Relaxed structures: Fm-3m MgS(100) on Ia-3 Ho2O3(100)

8 cells of MgS(100) on 1 of Ho2O3(100), with [010] along [001]; the film is strained by +1.4% and +1.4% in the plane and −0.6% along its normal. The learned potential PET-MAD placed the film on the substrate, for up to three pairs of terminations. DFT then relaxed up to 6 Å on each side of the interface, with the rest of the substrate held and the rest of the film rigid, and the same atoms of each slab alone.

The interface (64 Ho, 56 Mg, 96 O and 56 S atoms), relaxed in r2SCAN+rVV10:
272
Lattice="10.4998 0 0 0 10.4998 0 0 0 53.76" pbc="T T F"
O 8.845 6.673 6.66
O 3.603 9.084 6.661
Ho 4.662 7.722 7.826
Ho 9.909 8.031 7.826
Ho 8.025 5.358 8.098
Ho 2.775 10.396 8.097
O 6.487 6.925 8.846
O 1.237 8.829 8.841
O 4.114 1.453 8.97
O 9.361 3.801 8.968
O 3.587 6.316 9.031
O 8.838 9.434 9.035
O 1.332 1.176 9.369
O 6.581 4.077 9.371
O 9.347 6.61 9.423
O 4.095 9.141 9.423
Ho 2.735 2.486 10.316
Ho 7.984 2.767 10.317
Ho 5.275 5.522 10.332
Ho 0.026 10.231 10.332
Ho 2.553 7.793 10.391
Ho 7.806 7.957 10.394
Ho 5.154 0.298 10.457
Ho 10.405 4.952 10.454
O 9.376 1.296 11.455
O 4.125 3.955 11.456
O 1.107 6.496 11.491
O 6.358 9.255 11.492
O 6.526 1.61 11.692
O 1.275 3.642 11.694
O 3.657 1.135 11.789
O 8.909 4.117 11.789
O 6.844 6.392 11.773
O 1.592 9.36 11.772
O 3.962 6.815 11.899
O 9.213 8.938 11.901
Ho 7.878 0.021 12.693
Ho 2.629 5.23 12.693
Ho 4.944 2.639 13.032
Ho 10.195 2.611 13.031
Ho 5.569 7.843 13.049
Ho 0.319 7.907 13.048
Ho 2.625 0 13.41
Ho 7.875 5.25 13.41
O 1.265 1.594 14.21
O 6.515 3.656 14.21
O 9.235 6.844 14.21
O 3.985 8.906 14.21
O 8.906 1.14 14.335
O 3.656 4.11 14.335
O 1.594 6.39 14.335
O 6.844 9.36 14.335
O 4.11 1.265 14.664
O 9.36 3.985 14.664
O 6.39 6.515 14.664
O 1.14 9.235 14.664
Ho 0 0.34 15.695
Ho 2.625 2.625 15.695
Ho 7.875 2.625 15.695
Ho 5.25 4.91 15.695
Ho 0 5.59 15.695
Ho 2.625 7.875 15.695
Ho 7.875 7.875 15.695
Ho 5.25 10.159 15.695
O 6.39 1.265 16.726
O 1.14 3.985 16.726
O 4.11 6.515 16.726
O 9.36 9.235 16.726
O 1.594 1.14 17.055
O 6.844 4.11 17.055
O 8.906 6.39 17.055
O 3.656 9.36 17.055
O 9.235 1.594 17.18
O 3.985 3.656 17.18
O 1.265 6.844 17.18
O 6.515 8.906 17.18
Ho 7.875 0 17.98
Ho 2.625 5.25 17.98
Ho 0.34 2.625 18.32
Ho 5.59 2.625 18.32
Ho 4.91 7.875 18.32
Ho 10.159 7.875 18.32
Ho 2.625 0 18.66
Ho 7.875 5.25 18.66
O 3.985 1.594 19.46
O 9.235 3.656 19.46
O 6.515 6.844 19.46
O 1.265 8.906 19.46
O 6.844 1.14 19.585
O 1.594 4.11 19.585
O 3.656 6.39 19.585
O 8.906 9.36 19.585
O 1.14 1.265 19.914
O 6.39 3.985 19.914
O 9.36 6.515 19.914
O 4.11 9.235 19.914
Ho 5.25 0.34 20.945
Ho 2.625 2.625 20.945
Ho 7.875 2.625 20.945
Ho 0 4.91 20.945
Ho 5.25 5.59 20.945
Ho 2.625 7.875 20.945
Ho 7.875 7.875 20.945
Ho 0 10.159 20.945
O 9.36 1.265 21.976
O 4.11 3.985 21.976
O 1.14 6.515 21.976
O 6.39 9.235 21.976
O 3.656 1.14 22.305
O 8.906 4.11 22.305
O 6.844 6.39 22.305
O 1.594 9.36 22.305
O 6.515 1.594 22.43
O 1.265 3.656 22.43
O 3.985 6.844 22.43
O 9.235 8.906 22.43
Ho 7.893 0.04 23.222
Ho 2.641 5.226 23.195
Ho 4.943 2.646 23.569
Ho 10.159 2.611 23.572
Ho 0.317 7.884 23.583
Ho 5.568 7.867 23.573
Ho 7.904 5.279 23.933
Ho 2.621 10.468 23.928
O 1.259 1.54 24.637
O 6.576 3.697 24.694
O 3.67 4.111 24.768
O 1.612 6.368 24.838
O 6.838 9.387 24.805
O 8.909 1.167 24.851
O 9.264 6.855 24.923
O 3.98 8.893 24.903
O 4.12 1.257 25.11
O 9.434 4.024 25.139
O 6.418 6.561 25.127
O 1.121 9.189 25.165
Ho 2.635 2.575 26.08
Ho 5.349 10.213 26.138
Ho 10.45 0.27 26.246
Ho 5.278 4.951 26.182
Ho 0.127 5.568 26.175
Ho 7.765 8.041 26.233
Ho 7.984 2.736 26.279
Ho 2.534 7.728 26.261
O 6.491 1.341 27.052
O 1.161 3.913 27.247
O 3.955 6.387 27.157
O 9.123 9.371 27.21
O 1.663 1.048 27.421
O 4.024 3.595 27.445
O 6.809 4.094 27.587
O 6.405 9.024 27.571
O 1.228 6.673 27.663
O 9.287 1.681 27.824
Ho 2.664 5.153 28.426
Ho 7.669 0.079 28.462
Ho 5.522 2.694 28.633
Ho 0.753 2.392 28.737
O 5.878 0.803 29.552
O 2.51 3.298 29.611
Mg 5.388 0.376 31.308
S 2.832 5.927 31.326
S 8.298 0.445 31.385
Mg 2.869 3.127 31.439
S 5.546 3.368 31.404
S 2.757 0.465 31.459
S 0.048 3.152 31.46
S 8.139 5.814 31.469
S 0.22 8.357 31.508
S 5.51 8.353 31.493
Mg 8.07 3.18 31.648
Mg 0.207 5.81 31.627
Mg 5.531 5.87 31.629
Mg 2.841 8.43 31.624
Mg 8.126 8.36 31.68
Mg 0.253 0.378 31.753
Mg 2.872 0.535 34.03
Mg 8.092 0.518 34.045
S 5.49 0.561 33.99
S 2.846 3.178 34.014
Mg 5.464 3.161 34.047
Mg 2.859 5.788 34.045
Mg 0.215 3.146 34.064
S 8.079 3.139 34.128
S 0.245 5.753 34.12
S 5.465 5.779 34.127
Mg 8.102 5.779 34.056
Mg 0.236 8.382 34.08
S 2.855 8.396 34.133
Mg 5.476 8.426 34.051
S 0.227 0.539 34.177
S 8.107 8.409 34.152
Mg 0.226 0.531 36.672
S 2.851 0.531 36.672
Mg 5.476 0.531 36.672
S 8.101 0.531 36.672
S 0.226 3.156 36.672
Mg 2.851 3.156 36.672
S 5.476 3.156 36.672
Mg 8.101 3.156 36.672
Mg 0.226 5.781 36.672
S 2.851 5.781 36.672
Mg 5.476 5.781 36.672
S 8.101 5.781 36.672
S 0.226 8.406 36.672
Mg 2.851 8.406 36.672
S 5.476 8.406 36.672
Mg 8.101 8.406 36.672
S 0.226 0.531 39.247
Mg 2.851 0.531 39.247
S 5.476 0.531 39.247
Mg 8.101 0.531 39.247
Mg 0.226 3.156 39.247
S 2.851 3.156 39.247
Mg 5.476 3.156 39.247
S 8.101 3.156 39.247
S 0.226 5.781 39.247
Mg 2.851 5.781 39.247
S 5.476 5.781 39.247
Mg 8.101 5.781 39.247
Mg 0.226 8.406 39.247
S 2.851 8.406 39.247
Mg 5.476 8.406 39.247
S 8.101 8.406 39.247
Mg 0.226 0.531 41.823
S 2.851 0.531 41.823
Mg 5.476 0.531 41.823
S 8.101 0.531 41.823
S 0.226 3.156 41.823
Mg 2.851 3.156 41.823
S 5.476 3.156 41.823
Mg 8.101 3.156 41.823
Mg 0.226 5.781 41.823
S 2.851 5.781 41.823
Mg 5.476 5.781 41.823
S 8.101 5.781 41.823
S 0.226 8.406 41.823
Mg 2.851 8.406 41.823
S 5.476 8.406 41.823
Mg 8.101 8.406 41.823
S 0.226 0.528 44.368
Mg 2.853 0.531 44.443
S 5.476 0.528 44.368
Mg 8.103 0.531 44.443
Mg 0.228 3.156 44.443
S 2.851 3.153 44.368
Mg 5.478 3.156 44.443
S 8.101 3.153 44.368
S 0.226 5.778 44.368
Mg 2.853 5.781 44.443
S 5.476 5.778 44.368
Mg 8.103 5.781 44.443
Mg 0.228 8.406 44.443
S 2.851 8.403 44.368
Mg 5.478 8.406 44.443
S 8.101 8.403 44.368
Mg 0.226 0.532 46.859
Mg 5.476 0.532 46.859
Mg 2.851 3.157 46.859
Mg 8.101 3.157 46.859
Mg 0.226 5.781 46.859
Mg 5.476 5.781 46.859
Mg 2.851 8.406 46.859
Mg 8.101 8.406 46.859
S 2.851 0.529 47.038
S 8.101 0.529 47.038
S 0.226 3.154 47.038
S 5.476 3.154 47.038
S 2.851 5.779 47.038
S 8.101 5.779 47.038
S 0.226 8.404 47.038
S 5.476 8.404 47.038

The strained slab of Fm-3m MgS(100) alone (56 Mg and 56 S atoms), relaxed in r2SCAN+rVV10:
112
Lattice="10.4998 0 0 0 10.4998 0 0 0 28.8" pbc="T T F"
S 2.849 0.538 6.596
S 8.098 0.54 6.596
S 0.225 3.164 6.596
S 5.474 3.166 6.596
S 2.85 5.788 6.596
S 8.1 5.79 6.596
S 0.224 8.414 6.596
S 5.474 8.415 6.596
Mg 0.224 0.54 6.779
Mg 5.473 0.542 6.779
Mg 2.849 3.165 6.779
Mg 8.099 3.166 6.779
Mg 0.224 5.79 6.779
Mg 5.474 5.792 6.779
Mg 2.848 8.415 6.779
Mg 8.098 8.416 6.779
Mg 2.85 0.541 9.204
Mg 8.1 0.541 9.204
Mg 0.225 3.166 9.204
Mg 5.475 3.166 9.204
Mg 2.85 5.791 9.204
Mg 8.1 5.791 9.204
Mg 0.225 8.416 9.204
Mg 5.474 8.416 9.204
S 0.225 0.541 9.267
S 5.475 0.541 9.267
S 2.85 3.165 9.267
S 8.1 3.166 9.267
S 0.225 5.791 9.267
S 5.475 5.791 9.267
S 2.849 8.415 9.267
S 8.099 8.416 9.267
Mg 0.225 0.544 11.825
S 2.85 0.544 11.825
Mg 5.474 0.544 11.825
S 8.1 0.544 11.825
S 0.225 3.169 11.825
Mg 2.85 3.169 11.825
S 5.474 3.169 11.825
Mg 8.1 3.169 11.825
Mg 0.225 5.794 11.825
S 2.85 5.794 11.825
Mg 5.474 5.794 11.825
S 8.1 5.794 11.825
S 0.225 8.419 11.825
Mg 2.85 8.419 11.825
S 5.474 8.419 11.825
Mg 8.1 8.419 11.825
S 0.225 0.544 14.401
Mg 2.85 0.544 14.401
S 5.474 0.544 14.401
Mg 8.1 0.544 14.401
Mg 0.225 3.169 14.401
S 2.85 3.169 14.401
Mg 5.474 3.169 14.401
S 8.1 3.169 14.401
S 0.225 5.794 14.401
Mg 2.85 5.794 14.401
S 5.474 5.794 14.401
Mg 8.1 5.794 14.401
Mg 0.225 8.419 14.401
S 2.85 8.419 14.401
Mg 5.474 8.419 14.401
S 8.1 8.419 14.401
Mg 0.225 0.544 16.976
S 2.85 0.544 16.976
Mg 5.474 0.544 16.976
S 8.1 0.544 16.976
S 0.225 3.169 16.976
Mg 2.85 3.169 16.976
S 5.474 3.169 16.976
Mg 8.1 3.169 16.976
Mg 0.225 5.794 16.976
S 2.85 5.794 16.976
Mg 5.474 5.794 16.976
S 8.1 5.794 16.976
S 0.225 8.419 16.976
Mg 2.85 8.419 16.976
S 5.474 8.419 16.976
Mg 8.1 8.419 16.976
S 0.224 0.541 19.522
S 5.474 0.541 19.522
S 2.849 3.166 19.522
S 8.099 3.166 19.522
S 0.224 5.791 19.522
S 5.474 5.791 19.522
S 2.849 8.416 19.522
S 8.099 8.416 19.522
Mg 2.851 0.544 19.597
Mg 8.101 0.544 19.597
Mg 0.226 3.169 19.597
Mg 5.476 3.169 19.597
Mg 2.851 5.794 19.597
Mg 8.101 5.794 19.597
Mg 0.226 8.418 19.597
Mg 5.476 8.418 19.597
Mg 0.224 0.544 22.013
Mg 5.474 0.544 22.013
Mg 2.849 3.169 22.013
Mg 8.099 3.169 22.013
Mg 0.224 5.794 22.013
Mg 5.474 5.794 22.013
Mg 2.849 8.419 22.013
Mg 8.099 8.419 22.013
S 2.849 0.541 22.191
S 8.099 0.541 22.191
S 0.224 3.166 22.191
S 5.474 3.166 22.191
S 2.849 5.791 22.191
S 8.099 5.791 22.191
S 0.224 8.416 22.191
S 5.474 8.416 22.191

The interface (64 Ho, 56 Mg, 96 O and 56 S atoms), relaxed in r2SCAN+rVV10:
272
Lattice="10.4998 0 0 0 10.4998 0 0 0 53.76" pbc="T T F"
O 3.677 9.161 6.72
Ho 0.557 2.862 7.946
Ho 4.654 7.754 7.906
Ho 2.779 10.313 8.234
Ho 7.86 5.265 8.46
O 9.245 3.52 8.699
O 6.533 6.981 8.747
O 1.083 1.261 9.128
O 3.991 1.462 9.057
O 1.555 4.096 9.142
O 1.288 8.959 9.126
O 3.67 6.383 9.16
O 4.166 9.145 9.511
O 6.629 4.068 9.617
O 9.12 6.418 9.648
O 7.635 0.222 9.772
Ho 5.385 0.322 10.407
Ho 7.992 2.403 10.409
Ho 0.023 10.147 10.447
Ho 2.751 2.59 10.459
Ho 5.2 5.531 10.513
Ho 2.555 7.813 10.492
Ho 7.696 7.997 10.454
Ho 0.01 4.958 10.569
O 9.545 1.265 11.614
O 4.124 3.954 11.551
O 1.098 6.508 11.608
O 6.269 9.219 11.679
O 8.922 4.049 11.835
O 6.831 6.456 11.813
O 9.211 8.884 11.821
O 3.699 1.117 11.88
O 1.528 9.398 11.892
O 6.561 1.648 11.955
O 1.302 3.641 11.967
O 3.953 6.789 12.018
Ho 7.875 0.004 12.751
Ho 2.616 5.223 12.842
Ho 4.937 2.592 13.142
Ho 0.303 7.9 13.146
Ho 10.196 2.64 13.16
Ho 5.541 7.85 13.175
Ho 2.625 0 13.513
Ho 7.875 5.25 13.513
O 1.265 1.594 14.313
O 6.515 3.656 14.313
O 9.235 6.844 14.313
O 3.985 8.906 14.313
O 8.906 1.14 14.437
O 3.656 4.11 14.437
O 1.594 6.39 14.437
O 6.844 9.36 14.437
O 4.11 1.265 14.766
O 9.36 3.985 14.766
O 6.39 6.515 14.766
O 1.14 9.235 14.766
Ho 0 0.34 15.797
Ho 2.625 2.625 15.797
Ho 7.875 2.625 15.797
Ho 5.25 4.91 15.797
Ho 0 5.59 15.797
Ho 2.625 7.875 15.797
Ho 7.875 7.875 15.797
Ho 5.25 10.159 15.797
O 6.39 1.265 16.828
O 1.14 3.985 16.828
O 4.11 6.515 16.828
O 9.36 9.235 16.828
O 1.594 1.14 17.157
O 6.844 4.11 17.157
O 8.906 6.39 17.157
O 3.656 9.36 17.157
O 9.235 1.594 17.282
O 3.985 3.656 17.282
O 1.265 6.844 17.282
O 6.515 8.906 17.282
Ho 7.875 0 18.082
Ho 2.625 5.25 18.082
Ho 0.34 2.625 18.422
Ho 5.59 2.625 18.422
Ho 4.91 7.875 18.422
Ho 10.159 7.875 18.422
Ho 2.625 0 18.763
Ho 7.875 5.25 18.763
O 3.985 1.594 19.562
O 9.235 3.656 19.562
O 6.515 6.844 19.562
O 1.265 8.906 19.562
O 6.844 1.14 19.687
O 1.594 4.11 19.687
O 3.656 6.39 19.687
O 8.906 9.36 19.687
O 1.14 1.265 20.016
O 6.39 3.985 20.016
O 9.36 6.515 20.016
O 4.11 9.235 20.016
Ho 5.25 0.34 21.047
Ho 2.625 2.625 21.047
Ho 7.875 2.625 21.047
Ho 0 4.91 21.047
Ho 5.25 5.59 21.047
Ho 2.625 7.875 21.047
Ho 7.875 7.875 21.047
Ho 0 10.159 21.047
O 9.36 1.265 22.078
O 4.11 3.985 22.078
O 1.14 6.515 22.078
O 6.39 9.235 22.078
O 3.656 1.14 22.407
O 8.906 4.11 22.407
O 6.844 6.39 22.407
O 1.594 9.36 22.407
O 6.515 1.594 22.532
O 1.265 3.656 22.532
O 3.985 6.844 22.532
O 9.235 8.906 22.532
Ho 7.899 0.02 23.334
Ho 2.635 5.216 23.36
Ho 4.937 2.639 23.663
Ho 10.183 2.597 23.665
Ho 0.302 7.87 23.652
Ho 5.584 7.872 23.661
Ho 7.89 5.258 23.991
Ho 2.615 0.013 24.055
O 1.291 1.619 24.82
O 6.56 3.684 24.779
O 8.95 1.132 24.919
O 9.219 6.846 24.854
O 6.845 9.361 24.929
O 3.692 4.065 24.953
O 1.583 6.413 24.975
O 3.98 8.896 24.968
O 4.222 1.248 25.188
O 9.408 4.003 25.222
O 1.057 9.193 25.211
O 6.391 6.536 25.261
Ho 5.335 10.167 26.24
Ho 8.003 2.661 26.28
Ho 5.282 4.921 26.262
Ho 10.483 5.527 26.287
Ho 2.527 7.849 26.263
Ho 0.148 0.355 26.421
Ho 2.7 2.456 26.379
Ho 7.805 7.837 26.359
O 2.166 0.523 27.229
O 1.367 4.091 27.193
O 3.889 6.374 27.156
O 6.407 1.309 27.294
O 9.409 9.237 27.534
O 6.846 4.082 27.601
O 9.225 1.536 27.697
O 8.99 6.429 27.686
O 6.527 9.043 27.712
O 4.042 3.556 27.906
O 1.294 6.93 27.931
Ho 2.66 5.182 28.381
Ho 7.866 0.092 28.464
Ho 5.816 2.745 28.749
Ho 10.089 7.708 28.787
O 6.903 1.277 30.099
Mg 5.748 0.058 31.172
S 2.279 4.692 31.246
S 7.928 9.365 31.23
S 7.567 4.581 31.348
S 2.218 9.784 31.329
S 10.287 1.973 31.416
S 4.577 2.215 31.421
Mg 7.896 2.177 31.427
S 4.931 7.112 31.352
Mg 2.224 1.821 31.466
Mg 10.233 4.558 31.531
Mg 7.434 7.026 31.539
S 10.299 7.077 31.46
Mg 4.872 4.684 31.648
Mg 2.417 7.289 31.574
Mg 10.313 9.877 31.666
S 5.042 9.869 33.838
S 7.568 1.895 33.917
Mg 4.963 7.254 33.921
Mg 2.407 9.826 33.899
Mg 10.222 1.944 34.013
S 2.303 1.954 34.045
Mg 4.907 1.965 33.972
Mg 7.573 4.543 33.978
Mg 2.326 4.573 33.984
S 10.212 4.559 34.037
S 7.592 7.152 34.049
Mg 10.218 7.178 34.018
Mg 7.624 9.747 33.977
S 4.946 4.578 34.087
S 2.347 7.194 34.06
S 10.21 9.804 34.091
Mg 2.343 1.942 36.588
S 4.968 1.942 36.588
Mg 7.593 1.942 36.588
S 10.217 1.942 36.588
S 2.343 4.567 36.588
Mg 4.968 4.567 36.588
S 7.593 4.567 36.588
Mg 10.217 4.567 36.588
Mg 2.343 7.191 36.588
S 4.968 7.191 36.588
Mg 7.593 7.191 36.588
S 10.217 7.191 36.588
S 2.343 9.816 36.588
Mg 4.968 9.816 36.588
S 7.593 9.816 36.588
Mg 10.217 9.816 36.588
S 2.343 1.942 39.164
Mg 4.968 1.942 39.164
S 7.593 1.942 39.164
Mg 10.217 1.942 39.164
Mg 2.343 4.567 39.164
S 4.968 4.567 39.164
Mg 7.593 4.567 39.164
S 10.217 4.567 39.164
S 2.343 7.191 39.164
Mg 4.968 7.191 39.164
S 7.593 7.191 39.164
Mg 10.217 7.191 39.164
Mg 2.343 9.816 39.164
S 4.968 9.816 39.164
Mg 7.593 9.816 39.164
S 10.217 9.816 39.164
Mg 2.343 1.942 41.739
S 4.968 1.942 41.739
Mg 7.593 1.942 41.739
S 10.217 1.942 41.739
S 2.343 4.567 41.739
Mg 4.968 4.567 41.739
S 7.593 4.567 41.739
Mg 10.217 4.567 41.739
Mg 2.343 7.191 41.739
S 4.968 7.191 41.739
Mg 7.593 7.191 41.739
S 10.217 7.191 41.739
S 2.343 9.816 41.739
Mg 4.968 9.816 41.739
S 7.593 9.816 41.739
Mg 10.217 9.816 41.739
S 2.342 1.939 44.285
S 7.592 1.939 44.285
S 4.967 4.564 44.285
S 10.217 4.564 44.285
S 2.342 7.189 44.285
S 7.592 7.189 44.285
S 4.967 9.814 44.285
S 10.217 9.814 44.285
Mg 4.969 1.941 44.36
Mg 10.219 1.941 44.36
Mg 2.344 4.566 44.36
Mg 7.594 4.566 44.36
Mg 4.969 7.191 44.36
Mg 10.219 7.191 44.36
Mg 2.344 9.816 44.36
Mg 7.594 9.816 44.36
Mg 2.342 1.942 46.776
Mg 7.592 1.942 46.776
Mg 4.967 4.567 46.776
Mg 10.217 4.567 46.776
Mg 2.342 7.192 46.776
Mg 7.592 7.192 46.776
Mg 4.967 9.817 46.776
Mg 10.217 9.817 46.776
S 4.967 1.939 46.954
S 10.217 1.939 46.954
S 2.342 4.564 46.954
S 7.592 4.564 46.954
S 4.967 7.189 46.954
S 10.217 7.189 46.954
S 2.342 9.814 46.954
S 7.592 9.814 46.954
